Relaxed surfaces of Ge (P2/m)

Miller indices refer to the conventional cell with roughly a = 8.0 Å, b = 4.0 Å, c = 33.2 Å, beta = 93.4°. A slab's termination, or an adsorbate's site, needn't be the most stable one. Unless it was free, the lattice is the bulk crystal's, which may come from another functional.

A (312) slab (Ge230), relaxed in r2SCAN+rVV10 with the first 92 atoms held:
230
Lattice="14.3168 0 0 5.4786 33.6847 0 0 0 24.7074" pbc="T T F"
Ge 19.196 31.598 10.343
Ge 15.959 19.985 10.545
Ge 13.208 22.899 10.525
Ge 10.435 25.776 10.464
Ge 7.696 28.751 10.475
Ge 7.157 14.192 10.61
Ge 4.403 17.096 10.585
Ge 3.864 2.505 10.714
Ge 1.132 5.512 10.74
Ge 12.669 8.383 10.669
Ge 9.919 11.305 10.652
Ge 14.855 29.944 10.694
Ge 11.56 18.485 10.836
Ge 8.811 21.385 10.817
Ge 6.049 24.249 10.772
Ge 17.634 27.166 10.782
Ge 13.716 1.126 10.929
Ge 8.249 6.923 10.936
Ge 5.511 9.833 10.935
Ge 2.751 12.705 10.894
Ge 14.317 15.603 10.872
Ge 11.022 4.113 11.009
Ge 17.225 33.093 11.246
Ge 12.483 33.084 11.291
Ge 13.208 28.379 11.528
Ge 7.162 19.787 11.643
Ge 4.402 22.658 11.602
Ge 15.981 25.569 11.601
Ge 10.513 31.365 11.608
Ge 15.419 11.107 11.72
Ge 12.67 14.007 11.701
Ge 9.912 16.888 11.665
Ge 9.375 2.548 11.843
Ge 6.595 5.326 11.755
Ge 3.864 8.243 11.765
Ge 8.781 26.98 11.797
Ge 6.049 29.987 11.823
Ge 17.073 18.3 11.927
Ge 14.311 21.187 11.885
Ge 11.561 24.109 11.868
Ge 11.022 9.593 12.012
Ge 8.27 12.507 11.992
Ge 5.509 15.395 11.952
Ge 2.217 3.741 12.062
Ge 13.795 6.716 12.072
Ge 5.033 0.894 12.194
Ge 15.902 31.2 12.513
Ge 7.141 25.379 12.635
Ge 18.719 28.353 12.645
Ge 12.665 19.587 12.716
Ge 9.914 22.501 12.695
Ge 9.375 7.985 12.839
Ge 6.625 10.907 12.823
Ge 3.863 13.794 12.781
Ge 15.426 16.699 12.756
Ge 0.569 2.107 12.885
Ge 12.154 5.114 12.911
Ge 17.072 23.851 12.942
Ge 11.561 29.547 12.864
Ge 11.023 15.206 13.043
Ge 8.266 18.088 13.007
Ge 5.517 20.987 12.987
Ge 14.34 26.769 12.952
Ge 10.422 0.729 13.1
Ge 4.955 6.525 13.107
Ge 2.217 9.436 13.106
Ge 13.773 12.308 13.064
Ge 7.728 3.715 13.179
Ge 13.931 32.695 13.416
Ge 9.189 32.686 13.461
Ge 9.913 27.981 13.699
Ge 6.618 16.491 13.835
Ge 3.868 19.389 13.814
Ge 15.425 22.261 13.772
Ge 12.687 25.171 13.771
Ge 7.219 30.968 13.778
Ge 3.301 4.928 13.926
Ge 14.886 7.845 13.936
Ge 12.125 10.71 13.891
Ge 9.376 13.609 13.871
Ge 6.081 2.15 14.014
Ge 8.267 23.711 14.039
Ge 5.487 26.582 13.967
Ge 17.072 29.589 13.993
Ge 16.532 14.998 14.122
Ge 13.779 17.902 14.097
Ge 11.016 20.789 14.055
Ge 13.239 3.343 14.233
Ge 10.501 6.318 14.243
Ge 7.727 9.195 14.182
Ge 4.976 12.11 14.162
Ge 1.739 0.496 14.365
Ge 13.231 0.695 6.942
Ge 8.703 26.953 7.137
Ge 5.535 15.413 7.178
Ge 14.344 21.185 7.154
Ge 13.791 6.815 7.256
Ge 11.043 9.57 7.297
Ge 6.785 21.418 7.289
Ge 14.573 27.911 7.256
Ge 12.359 15.554 7.395
Ge 5.51 7.834 7.484
Ge 9.55 4.024 7.582
Ge 4.139 23.807 7.804
Ge 5.851 29.8 7.805
Ge 11.517 24.096 7.937
Ge 17.522 32.456 7.916
Ge 11.256 1.999 8.048
Ge 17.126 18.357 7.993
Ge 8.322 19.444 8.016
Ge 12.709 29.57 7.986
Ge 8.37 12.525 8.055
Ge 13.841 13.61 8.133
Ge 2.361 4.03 8.184
Ge 3.604 9.387 8.17
Ge 16.115 23.027 8.174
Ge 10.362 28.851 8.152
Ge 7.366 17.16 8.275
Ge 13.39 25.866 8.283
Ge 15.634 8.459 8.408
Ge 12.87 11.329 8.36
Ge 10.252 14.366 8.425
Ge 4.74 20.162 8.356
Ge 2.978 1.701 8.506
Ge 4.253 5.761 8.492
Ge 3.465 16.031 8.535
Ge 14.807 19.064 8.525
Ge 12.251 21.799 8.51
Ge 9.228 24.836 8.47
Ge 14.345 4.798 8.639
Ge 11.722 7.481 8.617
Ge 8.973 10.187 8.618
Ge 6.069 13.304 8.563
Ge 6.681 27.542 8.554
Ge 17.946 30.137 8.654
Ge 0.732 0.542 8.803
Ge 6.973 31.787 8.849
Ge 7.671 3.237 8.912
Ge 16.19 28.504 9.226
Ge 15.699 33.583 9.215
Ge 13.144 17.18 9.346
Ge 7.614 22.945 9.294
Ge 4.836 25.865 9.283
Ge 4.405 11.487 9.439
Ge 15.934 14.4 9.421
Ge 10.404 20.166 9.363
Ge 13.609 31.638 9.356
Ge 10.006 5.768 9.481
Ge 7.07 8.597 9.451
Ge 12.019 27.438 9.632
Ge 9.155 30.544 9.638
Ge 12.781 3.05 9.67
Ge 17.608 21.633 9.688
Ge 14.845 24.491 9.702
Ge 14.33 9.988 9.845
Ge 8.795 15.809 9.773
Ge 6.056 18.678 9.788
Ge 5.564 4.149 9.874
Ge 2.783 7.095 9.945
Ge 11.574 12.883 9.856
Ge 8.237 1.205 10.1
Ge 12.699 30.889 14.607
Ge 18.153 24.999 14.763
Ge 15.372 27.945 14.833
Ge 14.879 13.416 14.919
Ge 12.141 16.285 14.934
Ge 9.361 19.211 14.852
Ge 6.605 22.106 14.862
Ge 6.09 7.603 15.005
Ge 3.328 10.462 15.019
Ge 8.154 29.044 15.037
Ge 11.78 1.55 15.07
Ge 8.917 4.656 15.075
Ge 10.929 26.326 15.226
Ge 10.531 11.929 15.345
Ge 5.002 17.694 15.287
Ge 16.53 20.607 15.268
Ge 13.866 23.497 15.256
Ge 7.326 0.457 15.352
Ge 1.782 6.229 15.424
Ge 13.322 9.149 15.414
Ge 7.792 14.914 15.361
Ge 4.746 3.59 15.481
Ge 10.715 32.196 15.493
Ge 13.265 28.858 15.796
Ge 13.963 0.307 15.858
Ge 5.886 31.552 15.905
Ge 2.99 1.957 16.054
Ge 14.867 18.791 16.145
Ge 11.962 21.907 16.089
Ge 9.213 24.613 16.09
Ge 6.591 27.297 16.068
Ge 14.254 4.553 16.154
Ge 11.707 7.258 16.238
Ge 8.685 10.296 16.198
Ge 6.128 13.03 16.182
Ge 3.153 16.064 16.172
Ge 16.683 26.333 16.215
Ge 17.957 30.393 16.202
Ge 10.683 17.728 16.282
Ge 8.065 20.765 16.348
Ge 5.302 23.635 16.299
Ge 7.545 6.228 16.425
Ge 16.195 11.932 16.351
Ge 13.57 14.935 16.432
Ge 4.821 9.067 16.533
Ge 17.332 22.707 16.538
Ge 18.575 28.064 16.523
Ge 10.574 3.243 16.555
Ge 7.095 18.485 16.575
Ge 8.226 2.524 16.721
Ge 12.613 12.65 16.692
Ge 3.81 13.737 16.715
Ge 12.565 19.569 16.652
Ge 9.68 30.096 16.66
Ge 9.418 7.999 16.771
Ge 8.892 33.322 16.791
Ge 0.768 2.294 16.902
Ge 2.48 8.287 16.903
Ge 11.386 28.071 17.125
Ge 15.426 24.261 17.224
Ge 8.577 16.541 17.312
Ge 14.15 10.676 17.419
Ge 9.892 22.524 17.41
Ge 6.362 4.183 17.452
Ge 15.4 16.681 17.529
Ge 7.145 25.279 17.451
Ge 12.232 5.141 17.57
Ge 6.591 10.909 17.554
Ge 7.705 31.399 17.765

A (10-3) slab (Ge92), relaxed in r2SCAN+rVV10:
92
Lattice="3.9649 0 0 0 39.7218 0 0 0 25.6061" pbc="T T F"
Ge 1.982 23.874 6.671
Ge 1.982 16.796 6.826
Ge 1.982 31.103 6.898
Ge 1.982 9.743 7.021
Ge 1.982 2.685 7.224
Ge 1.982 35.345 7.388
Ge 0 27.272 7.51
Ge 1.982 28.659 7.607
Ge 0 20.208 7.674
Ge 1.982 21.63 7.836
Ge 0 24.838 7.838
Ge 0 13.171 7.894
Ge 0 17.786 8.001
Ge 0 6.127 8.1
Ge 1.982 14.601 8.082
Ge 0 10.751 8.176
Ge 1.982 7.557 8.305
Ge 0 38.805 8.312
Ge 0 3.707 8.357
Ge 1.982 0.511 8.54
Ge 0 36.38 8.507
Ge 0 31.639 8.609
Ge 1.982 33.313 8.862
Ge 1.982 28.55 10.112
Ge 0 25.07 10.305
Ge 1.982 21.552 10.355
Ge 0 18.098 10.476
Ge 1.982 14.589 10.59
Ge 0 11.136 10.652
Ge 0 30.197 10.698
Ge 0 4.181 10.833
Ge 1.982 7.625 10.802
Ge 1.982 0.673 11.018
Ge 0 36.968 10.985
Ge 1.982 26.283 11.085
Ge 0 22.748 11.155
Ge 1.982 19.283 11.284
Ge 1.982 33.47 11.307
Ge 0 15.801 11.377
Ge 1.982 12.309 11.479
Ge 0 8.844 11.575
Ge 1.982 5.342 11.677
Ge 0 1.894 11.773
Ge 1.982 38.107 11.869
Ge 0 34.702 11.998
Ge 1.982 31.145 12.073
Ge 1.982 26.325 13.533
Ge 0 22.768 13.608
Ge 1.982 19.364 13.737
Ge 0 15.855 13.833
Ge 1.982 12.406 13.929
Ge 0 8.905 14.031
Ge 1.982 5.439 14.127
Ge 0 1.948 14.229
Ge 1.982 24 14.299
Ge 1.982 38.187 14.322
Ge 1.982 31.187 14.521
Ge 0 34.722 14.451
Ge 1.982 17.075 14.588
Ge 0 20.502 14.621
Ge 1.982 10.123 14.804
Ge 0 13.567 14.773
Ge 0 27.273 14.909
Ge 1.982 3.159 15.016
Ge 0 6.612 14.954
Ge 0 39.372 15.131
Ge 0 32.4 15.301
Ge 1.982 35.918 15.251
Ge 1.982 28.92 15.494
Ge 1.982 24.157 16.744
Ge 0 25.831 16.997
Ge 1.982 17.237 17.066
Ge 0 21.09 17.099
Ge 0 14.042 17.249
Ge 1.982 10.191 17.301
Ge 0 18.665 17.294
Ge 0 6.998 17.43
Ge 1.982 3.148 17.524
Ge 0 11.622 17.506
Ge 0 39.684 17.605
Ge 0 4.577 17.713
Ge 0 32.632 17.768
Ge 1.982 35.84 17.77
Ge 0 37.262 17.932
Ge 1.982 28.811 17.999
Ge 0 30.198 18.097
Ge 1.982 22.125 18.218
Ge 1.982 15.063 18.382
Ge 1.982 8.005 18.585
Ge 1.982 26.367 18.709
Ge 1.982 0.952 18.78
Ge 1.982 33.596 18.935

A (114) slab (Ge184), relaxed in r2SCAN+rVV10:
184
Lattice="8.8997 0 0 -3.6193 36.4066 0 0 0 26.8414" pbc="T T F"
Ge 4.544 22.442 7.017
Ge -0.31 32.99 7.126
Ge 1.057 20.181 7.173
Ge 4.827 26.643 7.349
Ge 2.979 7.58 7.416
Ge 4.88 12.085 7.409
Ge 6.607 14.06 7.577
Ge 0.9 28.599 7.557
Ge 4.667 1.101 7.698
Ge 3.544 24.529 7.755
Ge 2.633 15.951 7.861
Ge 0.771 1.984 8.17
Ge 5.973 10.091 8.192
Ge -2.085 25.545 8.174
Ge -0.293 30.69 8.174
Ge 5.21 36.105 8.237
Ge 1.263 18.009 8.34
Ge 7.253 6.198 8.441
Ge 3.302 20.661 8.351
Ge 3.018 5.348 8.536
Ge -0.36 12.961 8.491
Ge -2.233 34.126 8.509
Ge 4.558 3.387 8.637
Ge 6.389 23.175 8.564
Ge 1.725 33.678 8.562
Ge 5.243 7.759 8.716
Ge -0.602 10.547 8.828
Ge -0.607 21.533 8.812
Ge 2.824 35.996 8.833
Ge 3.232 31.768 8.896
Ge 4.978 19 9.044
Ge -0.031 26.643 8.967
Ge 1.264 8.848 9.101
Ge 1.756 13.965 9.262
Ge 1.666 24.832 9.287
Ge 2.491 29.455 9.318
Ge 2.836 1.245 9.436
Ge 3.533 12.196 9.508
Ge 4.294 16.723 9.591
Ge 4.34 27.702 9.573
Ge 5.396 32.416 9.717
Ge 6.17 15.054 9.848
Ge 6.415 4.337 9.926
Ge -1.827 19.793 10.048
Ge -1.857 30.65 10.027
Ge 8.124 2.519 10.125
Ge -0.098 7.122 10.207
Ge -0.132 18.044 10.318
Ge -1.092 35.329 10.331
Ge 0.849 22.752 10.371
Ge 1.709 5.493 10.601
Ge 2.707 10.134 10.607
Ge 2.654 21.112 10.709
Ge 5.38 23.994 10.828
Ge 3.5 25.691 10.752
Ge 0.766 33.775 10.824
Ge 4.497 8.501 10.948
Ge 5.306 13.058 10.979
Ge -2.747 28.591 10.994
Ge 7.174 11.378 11.063
Ge 7.566 0.306 11.316
Ge -0.972 15.986 11.307
Ge -0.939 26.961 11.254
Ge 0.869 14.388 11.533
Ge -0.116 31.61 11.532
Ge 1.697 29.954 11.623
Ge 0.824 3.513 11.696
Ge 1.697 19.052 11.69
Ge 2.582 1.855 11.83
Ge 3.521 17.401 11.884
Ge 3.565 6.448 11.954
Ge 4.441 32.832 11.961
Ge 5.4 4.797 12.122
Ge 4.449 22.044 12.06
Ge 2.704 34.567 12.101
Ge 6.29 9.422 12.305
Ge 6.201 20.356 12.278
Ge -1.837 24.94 12.329
Ge -2.57 36.125 12.256
Ge 8.048 7.736 12.466
Ge -0.017 12.336 12.564
Ge -0.022 23.312 12.585
Ge 0.825 27.907 12.662
Ge 1.794 10.711 12.799
Ge 2.662 15.326 12.913
Ge 2.606 26.239 12.983
Ge 3.54 30.799 12.962
Ge 4.501 2.717 13.104
Ge 4.425 13.637 13.193
Ge 5.314 29.155 13.229
Ge 5.319 18.313 13.31
Ge 6.304 1.07 13.408
Ge -2.79 33.866 13.433
Ge 7.095 16.622 13.532
Ge 7.1 5.78 13.612
Ge -0.911 21.298 13.648
Ge -0.987 32.219 13.737
Ge -0.026 4.137 13.88
Ge 0.908 8.696 13.858
Ge 0.852 19.609 13.929
Ge 1.72 24.225 14.042
Ge 2.689 7.029 14.179
Ge 3.536 11.624 14.256
Ge 3.532 22.599 14.277
Ge 4.366 27.199 14.376
Ge 5.351 9.995 14.512
Ge 6.124 25.513 14.537
Ge 6.213 14.58 14.563
Ge 2.464 35.218 14.585
Ge 0.81 0.368 14.74
Ge -1.886 30.138 14.719
Ge -0.935 12.892 14.781
Ge 7.972 2.103 14.881
Ge -0.051 28.487 14.887
Ge -0.007 17.535 14.958
Ge 0.932 33.081 15.012
Ge 2.69 31.423 15.145
Ge 1.817 4.982 15.219
Ge 1.817 15.884 15.152
Ge 3.63 3.326 15.31
Ge 2.645 20.548 15.308
Ge 4.486 18.95 15.534
Ge 4.848 34.629 15.525
Ge 4.453 7.974 15.588
Ge 6.262 6.344 15.847
Ge 5.24 23.557 15.778
Ge -1.792 21.877 15.862
Ge -0.983 26.435 15.893
Ge 2.748 1.161 16.017
Ge 7.034 10.941 16.013
Ge 0.014 9.244 16.089
Ge 0.86 13.824 16.133
Ge 0.807 24.801 16.235
Ge 1.805 29.442 16.241
Ge 2.665 12.183 16.47
Ge 3.646 16.891 16.524
Ge 0.987 36.013 16.51
Ge 3.612 27.813 16.634
Ge 4.29 32.416 16.716
Ge 5.371 4.286 16.814
Ge 5.341 15.143 16.794
Ge -2.901 30.598 16.915
Ge 6.244 19.882 16.994
Ge 7.017 2.52 17.125
Ge 8.073 7.233 17.268
Ge -0.78 18.213 17.25
Ge -0.019 22.74 17.333
Ge 0.678 33.69 17.405
Ge 1.024 5.48 17.523
Ge 1.848 10.103 17.554
Ge 1.759 20.97 17.579
Ge 2.25 26.087 17.741
Ge -1.464 15.936 17.797
Ge 0.282 3.167 17.945
Ge 3.545 8.292 17.875
Ge 4.121 13.402 18.03
Ge 4.116 24.388 18.013
Ge -2.929 35.346 18.008
Ge -1.729 27.176 18.125
Ge -1.044 31.548 18.205
Ge 5.747 0.809 18.333
Ge 1.789 1.258 18.28
Ge 6.025 11.761 18.277
Ge 0.496 29.587 18.305
Ge 3.874 21.975 18.351
Ge 5.161 28.737 18.4
Ge 0.212 14.274 18.49
Ge 2.251 16.926 18.502
Ge -2.459 24.845 18.65
Ge 3.584 35.237 18.604
Ge 3.807 4.246 18.667
Ge 5.599 9.391 18.668
Ge 2.743 32.951 18.672
Ge 0.881 18.984 18.98
Ge -0.03 10.406 19.087
Ge -1.153 33.834 19.144
Ge 2.614 6.336 19.284
Ge 5.807 20.875 19.265
Ge -1.366 22.85 19.433
Ge 0.535 27.355 19.425
Ge 7.586 8.292 19.493
Ge 3.824 1.946 19.716
Ge 2.457 14.755 19.668
Ge -1.03 12.493 19.824

A (21-3) slab (Ge184), relaxed in r2SCAN+rVV10 with the first 68 atoms held:
184
Lattice="11.2413 0 0 1.4371 33.8696 0 0 0 24.8095" pbc="T T F"
Ge 1.424 3.761 10.417
Ge 7.045 4.001 10.366
Ge 9.366 0.773 10.553
Ge 9.882 29.967 10.607
Ge 4.262 30.139 10.571
Ge 2.843 22.816 10.68
Ge 8.478 22.821 10.693
Ge 4.249 15.585 10.784
Ge 9.867 15.571 10.785
Ge 2.814 8.338 10.861
Ge 8.479 8.348 10.904
Ge 1.473 27.28 11.2
Ge 7.05 27.27 11.157
Ge 5.661 20.048 11.275
Ge 11.28 20.033 11.276
Ge 1.445 12.802 11.381
Ge 7.051 12.797 11.367
Ge 4.726 0.975 11.507
Ge 11.267 5.479 11.49
Ge 5.647 5.651 11.453
Ge 2.863 31.858 11.643
Ge 8.484 31.617 11.694
Ge 4.261 24.475 11.771
Ge 9.883 24.517 11.763
Ge 2.851 17.267 11.865
Ge 8.469 17.257 11.864
Ge 8.379 2.747 11.989
Ge 4.248 9.991 11.969
Ge 9.869 10.05 11.957
Ge 2.914 2.779 12.141
Ge 5.643 28.953 12.228
Ge 11.325 28.966 12.287
Ge 5.655 14.481 12.448
Ge 1.446 21.715 12.351
Ge 7.077 21.72 12.361
Ge 1.407 7.235 12.523
Ge 11.286 14.486 12.458
Ge 7.089 7.248 12.582
Ge 9.818 33.422 12.668
Ge 8.484 26.21 12.841
Ge 4.353 33.454 12.82
Ge 4.263 18.944 12.946
Ge 9.881 18.934 12.945
Ge 2.863 26.151 12.853
Ge 2.849 11.684 13.046
Ge 8.471 11.726 13.038
Ge 4.248 4.584 13.116
Ge 9.869 4.343 13.167
Ge 6.569 1.356 13.302
Ge 1.465 30.722 13.32
Ge 5.681 23.404 13.443
Ge 11.287 23.399 13.429
Ge 7.085 30.55 13.356
Ge 1.452 16.168 13.534
Ge 7.071 16.153 13.534
Ge 11.258 8.921 13.61
Ge 5.682 8.931 13.653
Ge 4.253 27.853 13.906
Ge 9.918 27.863 13.949
Ge 2.864 20.63 14.024
Ge 8.483 20.616 14.025
Ge 4.254 13.38 14.116
Ge 9.889 13.385 14.13
Ge 8.47 6.062 14.239
Ge 2.85 6.234 14.202
Ge 1.929 1.558 14.257
Ge 5.687 32.2 14.443
Ge 11.307 32.44 14.392
Ge 3.793 17.162 7.215
Ge 9.418 17.17 7.222
Ge 10.309 3.719 7.315
Ge 2.55 11.031 7.348
Ge 4.619 3.588 7.375
Ge 8.16 11.034 7.372
Ge 1.025 13.064 7.633
Ge 6.629 13.069 7.65
Ge 5.2 22.648 7.643
Ge 10.845 22.636 7.645
Ge 3.304 32.201 7.58
Ge 9.077 32.22 7.742
Ge 6.271 5.563 7.778
Ge 0.669 5.639 7.855
Ge 5.462 7.879 7.894
Ge 11.043 7.938 7.894
Ge 1.84 15.393 7.949
Ge 7.456 15.4 7.942
Ge 3.59 24.615 8.103
Ge 9.215 24.569 8.096
Ge 10.173 26.839 8.093
Ge 4.555 26.881 8.148
Ge 1.888 30.165 8.051
Ge 7.519 30.331 8.196
Ge 8.532 4.972 8.619
Ge 4.386 12.261 8.576
Ge 10.013 12.273 8.561
Ge 1.768 0.554 8.71
Ge 2.883 4.874 8.706
Ge 3.199 19.018 8.733
Ge 8.825 19.026 8.74
Ge 11.067 31.184 8.835
Ge 5.377 31.358 8.755
Ge 7.331 0.529 8.989
Ge 11.184 16.643 9.029
Ge 5.564 16.654 9.027
Ge 7.006 23.842 8.955
Ge 1.379 23.877 8.964
Ge 1.486 9.45 9.079
Ge 7.116 9.416 9.092
Ge 11.115 2.198 9.201
Ge 5.548 2.298 9.37
Ge 8.531 28.282 9.402
Ge 4.291 21.167 9.5
Ge 9.923 21.172 9.508
Ge 2.923 28.343 9.465
Ge 4.221 6.696 9.743
Ge 2.894 13.871 9.706
Ge 8.504 13.867 9.693
Ge 1.577 32.718 9.738
Ge 9.887 6.675 9.785
Ge 7.227 32.619 9.893
Ge 5.659 25.597 10.051
Ge 11.289 25.653 10.054
Ge 1.359 18.327 10.176
Ge 6.981 18.336 10.178
Ge 5.685 11.045 10.293
Ge 11.311 11.077 10.281
Ge 1.421 25.123 14.528
Ge 7.047 25.156 14.517
Ge 5.751 17.865 14.631
Ge 11.373 17.874 14.634
Ge 1.443 10.548 14.755
Ge 7.073 10.604 14.759
Ge 5.505 3.582 14.917
Ge 2.845 29.526 15.024
Ge 11.155 3.483 15.071
Ge 4.228 22.334 15.117
Ge 9.837 22.33 15.103
Ge 8.511 29.505 15.066
Ge 9.809 7.858 15.345
Ge 2.809 15.029 15.301
Ge 8.441 15.034 15.31
Ge 5.747 0.033 15.44
Ge 4.201 7.919 15.408
Ge 0.18 0.133 15.608
Ge 5.616 26.785 15.718
Ge 11.246 26.751 15.731
Ge 3.964 1.803 15.82
Ge 11.353 12.324 15.846
Ge 7.168 19.547 15.783
Ge 1.548 19.558 15.781
Ge 5.726 12.359 15.854
Ge 1.665 5.017 15.975
Ge 9.527 1.778 16.1
Ge 7.355 4.843 16.054
Ge 3.907 17.175 16.07
Ge 9.533 17.183 16.077
Ge 9.849 31.327 16.103
Ge 2.719 23.928 16.248
Ge 8.346 23.94 16.234
Ge 4.199 31.229 16.19
Ge 5.213 5.87 16.614
Ge 8.177 9.32 16.661
Ge 2.559 9.362 16.717
Ge 3.517 11.632 16.714
Ge 9.142 11.586 16.706
Ge 10.844 6.036 16.759
Ge 5.276 20.801 16.867
Ge 10.892 20.808 16.861
Ge 1.689 28.262 16.915
Ge 7.27 28.322 16.916
Ge 6.461 30.638 17.031
Ge 12.063 30.562 16.955
Ge 3.654 3.981 17.068
Ge 9.428 4 17.229
Ge 1.887 13.565 17.165
Ge 7.532 13.553 17.167
Ge 6.103 23.132 17.16
Ge 11.707 23.137 17.176
Ge 4.572 25.167 17.438
Ge 8.113 32.613 17.435
Ge 10.181 25.17 17.461
Ge 2.423 32.482 17.495
Ge 3.314 19.031 17.588
Ge 8.939 19.039 17.594
